Relaxed structures: I-42d CdSnAs2(110) on F-43m BN(110)

1 cell of CdSnAs2(110) on 6 of BN(110), with [1-1-1] along [1-1-4]; the film is strained by +4.3% and +2.2% in the plane and −2.5% along its normal. The learned potential PET-MAD placed the film on the substrate, for up to three pairs of terminations. DFT then relaxed up to 6 Å on each side of the interface, with the rest of the substrate held and the rest of the film rigid, and the same atoms of each slab alone.

The strained slab of I-42d CdSnAs2(110) alone (22 As, 11 Cd and 11 Sn atoms), relaxed in r2SCAN+rVV10:
44
Lattice="2.5531 7.2211 0 -7.6592 0 0 0 0 35.84" pbc="T T F"
As -5.543 0.768 7.04
As -0.543 4.491 7.315
Cd -0.136 1.857 7.862
Sn -2.847 5.619 7.927
Cd -4.461 1.579 9.351
As -1.89 0.744 9.501
As -4.475 4.3 9.468
Sn 0.712 5.299 9.469
As -5.733 0.785 11.59
Sn -0.597 1.686 11.6
As -0.597 4.359 11.565
Cd -3.137 5.285 11.618
As -1.904 0.78 13.69
Sn -4.421 1.682 13.703
As -4.473 4.348 13.722
Cd 0.663 5.301 13.684
As -5.748 0.74 15.787
Cd -0.612 1.692 15.825
As -0.628 4.391 15.819
Sn -3.146 5.294 15.804
As -1.92 0.738 17.942
Cd -4.443 1.691 17.903
As -4.457 4.391 17.909
Sn 0.685 5.293 17.923
As -5.735 0.78 20.039
Sn -0.593 1.684 20.023
As -0.642 4.35 20.007
Cd -3.165 5.302 20.045
As -1.904 0.78 22.129
Sn -4.421 1.682 22.142
Cd 0.663 5.301 22.123
As -4.473 4.348 22.162
Cd -0.578 1.705 24.226
As -0.619 4.399 24.245
Sn -3.143 5.281 24.24
As -5.706 0.744 24.261
As -4.454 4.364 26.345
As -1.941 0.763 26.365
Sn 0.711 5.313 26.368
Cd -4.49 1.666 26.481
Sn -0.179 1.836 27.957
Cd -2.826 5.633 27.986
As -0.455 4.395 28.543
As -5.63 0.912 28.778
